Relaxed surfaces of W2Mo3 (I4/mmm)

Miller indices refer to the conventional cell with roughly a = 3.2 Å, c = 15.8 Å. A slab's termination, or an adsorbate's site, needn't be the most stable one. Unless it was free, the lattice is the bulk crystal's, which may come from another functional.

A (105) slab (12 Mo and 8 W atoms), relaxed in RPBE:
20
Lattice="3.1824 0 0 -1.5912 11.2542 0 0 0 21.4976" pbc="T T F"
Mo 1.591 2.254 7.43
Mo 1.591 6.743 7.439
Mo 0 9.023 7.435
W 0 0.002 7.474
W 0 4.513 7.474
Mo 1.591 0.008 9.63
W 0 2.257 9.613
Mo 1.591 4.507 9.623
Mo 0 6.76 9.609
W 1.591 9.003 9.602
W 0 0.012 11.895
Mo 1.591 2.255 11.889
Mo 0 4.509 11.875
W 1.591 6.758 11.885
Mo 0 9.007 11.868
W 1.591 4.502 14.024
W 1.591 9.013 14.024
Mo 0 2.273 14.059
Mo 0 6.761 14.067
Mo 0 11.246 14.063

A (105) slab with H added as an adsorbate (1 H, 24 Mo and 16 W atoms), relaxed in RPBE with the first 20 atoms held:
41
Lattice="6.3648 0 0 -1.5912 11.2542 0 0 0 21.4976" pbc="T T F"
W 0 0.002 6.224
W 3.182 0.002 6.224
Mo 1.591 2.254 6.18
Mo 4.774 2.254 6.18
W 0 4.513 6.224
W 3.182 4.513 6.224
Mo 1.591 6.743 6.189
Mo 4.774 6.743 6.189
Mo 0 9.023 6.185
Mo 3.182 9.023 6.185
Mo 1.591 0.008 8.38
Mo 4.774 0.008 8.38
W 0 2.257 8.363
W 3.182 2.257 8.363
Mo 1.591 4.507 8.373
Mo 4.774 4.507 8.373
Mo 0 6.76 8.359
Mo 3.182 6.76 8.359
W 1.591 9.003 8.352
W 4.774 9.003 8.352
W 0 0.014 10.644
W 3.183 0.007 10.636
Mo 1.59 2.257 10.643
Mo 4.775 2.257 10.643
Mo 0 4.51 10.61
Mo 3.183 4.51 10.611
W 1.592 6.757 10.636
W 4.772 6.761 10.632
Mo 0.001 9.007 10.609
Mo 3.179 9.007 10.608
Mo -0.002 2.298 12.813
Mo 3.182 2.293 12.797
W 1.587 4.503 12.766
W 4.775 4.507 12.764
Mo -0.001 6.755 12.813
Mo 3.179 6.761 12.817
W 1.587 9.016 12.764
W 4.772 8.986 12.752
Mo -0.001 11.227 12.828
Mo 3.182 11.225 12.828
H 0.001 0.701 13.902

A (105) slab with H added as an adsorbate (1 H, 24 Mo and 16 W atoms), relaxed in RPBE with the first 20 atoms held:
41
Lattice="6.3648 0 0 -1.5912 11.2542 0 0 0 21.4976" pbc="T T F"
W 0 0.002 6.224
W 3.182 0.002 6.224
Mo 1.591 2.254 6.18
Mo 4.774 2.254 6.18
W 0 4.513 6.224
W 3.182 4.513 6.224
Mo 1.591 6.743 6.189
Mo 4.774 6.743 6.189
Mo 0 9.023 6.185
Mo 3.182 9.023 6.185
Mo 1.591 0.008 8.38
Mo 4.774 0.008 8.38
W 0 2.257 8.363
W 3.182 2.257 8.363
Mo 1.591 4.507 8.373
Mo 4.774 4.507 8.373
Mo 0 6.76 8.359
Mo 3.182 6.76 8.359
W 1.591 9.003 8.352
W 4.774 9.003 8.352
W -0.001 0.018 10.634
W 3.182 0.014 10.646
Mo 1.592 2.257 10.639
Mo 4.774 2.257 10.638
Mo 0 4.507 10.615
Mo 3.184 4.505 10.615
W 1.592 6.758 10.629
W 4.773 6.757 10.628
Mo 0 9.007 10.617
Mo 3.181 9.007 10.618
Mo 1.573 0.008 12.821
Mo 4.792 0.009 12.821
Mo 0.002 2.283 12.802
Mo 3.182 2.307 12.8
W 1.59 4.513 12.767
W 4.775 4.501 12.769
Mo -0.001 6.761 12.808
Mo 3.182 6.76 12.808
W 1.589 8.991 12.78
W 4.772 9 12.765
H 1.591 10.568 13.884

A (105) slab with H added as an adsorbate (1 H, 24 Mo and 16 W atoms), relaxed in RPBE with the first 20 atoms held:
41
Lattice="6.3648 0 0 -1.5912 11.2542 0 0 0 21.4976" pbc="T T F"
W 0 0.002 6.224
W 3.182 0.002 6.224
Mo 1.591 2.254 6.18
Mo 4.774 2.254 6.18
W 0 4.513 6.224
W 3.182 4.513 6.224
Mo 1.591 6.743 6.189
Mo 4.774 6.743 6.189
Mo 0 9.023 6.185
Mo 3.182 9.023 6.185
Mo 1.591 0.008 8.38
Mo 4.774 0.008 8.38
W 0 2.257 8.363
W 3.182 2.257 8.363
Mo 1.591 4.507 8.373
Mo 4.774 4.507 8.373
Mo 0 6.76 8.359
Mo 3.182 6.76 8.359
W 1.591 9.003 8.352
W 4.774 9.003 8.352
W 0.001 0.01 10.635
W 3.182 0.008 10.634
Mo 1.591 2.254 10.642
Mo 4.773 2.254 10.64
Mo 0 4.508 10.625
Mo 3.182 4.514 10.618
W 1.594 6.758 10.635
W 4.773 6.759 10.635
Mo 0.001 9.008 10.611
Mo 3.182 9.01 10.611
Mo -0.002 2.245 12.804
Mo 3.181 2.249 12.788
W 1.607 4.526 12.79
W 4.757 4.525 12.79
Mo 0 6.795 12.806
Mo 3.184 6.768 12.815
W 1.591 9.024 12.767
W 4.774 9.032 12.765
Mo 0 11.247 12.809
Mo 3.182 11.248 12.81
H 0.001 3.869 13.864

A (105) slab with S added as an adsorbate (24 Mo, 1 S and 16 W atoms), relaxed in RPBE with the first 20 atoms held:
41
Lattice="6.3648 0 0 -1.5912 11.2542 0 0 0 21.4976" pbc="T T F"
W 0 0.002 6.224
W 3.182 0.002 6.224
Mo 1.591 2.254 6.18
Mo 4.774 2.254 6.18
W 0 4.513 6.224
W 3.182 4.513 6.224
Mo 1.591 6.743 6.189
Mo 4.774 6.743 6.189
Mo 0 9.023 6.185
Mo 3.182 9.023 6.185
Mo 1.591 0.008 8.38
Mo 4.774 0.008 8.38
W 0 2.257 8.363
W 3.182 2.257 8.363
Mo 1.591 4.507 8.373
Mo 4.774 4.507 8.373
Mo 0 6.76 8.359
Mo 3.182 6.76 8.359
W 1.591 9.003 8.352
W 4.774 9.003 8.352
Mo 1.593 2.251 10.644
Mo 4.773 2.258 10.634
Mo -0.001 4.514 10.62
Mo 3.183 4.506 10.611
W 1.588 6.764 10.646
W 4.777 6.764 10.645
Mo 0 9.007 10.617
Mo 3.182 9.007 10.556
W 0.004 0.009 10.653
W 3.178 0.01 10.651
Mo 4.775 0.018 12.791
Mo -0.001 2.276 12.802
Mo 3.181 2.27 12.802
W 1.59 4.508 12.769
W 4.777 4.513 12.769
Mo 3.182 6.741 12.797
W 1.679 9.016 12.787
W 4.685 9.021 12.786
Mo 1.596 0.003 12.855
Mo -0.004 6.744 12.864
S -0.001 8.943 14.518

A (105) slab with S added as an adsorbate (24 Mo, 1 S and 16 W atoms), relaxed in RPBE with the first 20 atoms held:
41
Lattice="6.3648 0 0 -1.5912 11.2542 0 0 0 21.4976" pbc="T T F"
W 0 0.002 6.224
W 3.182 0.002 6.224
Mo 1.591 2.254 6.18
Mo 4.774 2.254 6.18
W 0 4.513 6.224
W 3.182 4.513 6.224
Mo 1.591 6.743 6.189
Mo 4.774 6.743 6.189
Mo 0 9.023 6.185
Mo 3.182 9.023 6.185
Mo 1.591 0.008 8.38
Mo 4.774 0.008 8.38
W 0 2.257 8.363
W 3.182 2.257 8.363
Mo 1.591 4.507 8.373
Mo 4.774 4.507 8.373
Mo 0 6.76 8.359
Mo 3.182 6.76 8.359
W 1.591 9.003 8.352
W 4.774 9.003 8.352
Mo 4.774 2.247 10.575
Mo 1.59 2.259 10.643
Mo 0.002 4.498 10.639
Mo 3.18 4.497 10.638
W 1.592 6.749 10.639
W 4.774 6.757 10.627
Mo -0.002 9.015 10.614
Mo 3.183 9.008 10.607
W 0.002 0.013 10.652
W 3.18 0.013 10.653
Mo -0.085 2.241 12.814
Mo 3.266 2.236 12.813
W 4.773 4.528 12.753
Mo 0 6.757 12.811
Mo 3.182 6.751 12.81
W 1.592 9.015 12.764
W 4.77 9.024 12.764
Mo 3.182 11.24 12.817
W 1.596 4.522 12.854
Mo -0.003 11.198 12.857
S 1.591 2.632 14.523

A (105) slab with S added as an adsorbate (24 Mo, 1 S and 16 W atoms), relaxed in RPBE with the first 20 atoms held:
41
Lattice="6.3648 0 0 -1.5912 11.2542 0 0 0 21.4976" pbc="T T F"
W 0 0.002 6.224
W 3.182 0.002 6.224
Mo 1.591 2.254 6.18
Mo 4.774 2.254 6.18
W 0 4.513 6.224
W 3.182 4.513 6.224
Mo 1.591 6.743 6.189
Mo 4.774 6.743 6.189
Mo 0 9.023 6.185
Mo 3.182 9.023 6.185
Mo 1.591 0.008 8.38
Mo 4.774 0.008 8.38
W 0 2.257 8.363
W 3.182 2.257 8.363
Mo 1.591 4.507 8.373
Mo 4.774 4.507 8.373
Mo 0 6.76 8.359
Mo 3.182 6.76 8.359
W 1.591 9.003 8.352
W 4.774 9.003 8.352
W 0 0.008 10.65
W 3.182 0.019 10.573
Mo 0.002 4.5 10.618
Mo 3.182 4.507 10.612
W 1.591 6.759 10.628
W 4.774 6.767 10.638
Mo -0.001 9.018 10.634
Mo 3.183 9.018 10.633
Mo 1.59 2.252 10.651
Mo 4.776 2.251 10.652
Mo 1.67 0.022 12.828
Mo 4.696 0.024 12.827
Mo 3.182 2.276 12.808
W 1.595 4.494 12.766
W 4.77 4.505 12.765
Mo -0.001 6.762 12.81
Mo 3.182 6.766 12.81
W 1.591 8.994 12.752
Mo 0.003 2.323 12.851
W 4.768 8.993 12.853
S 4.773 10.835 14.537
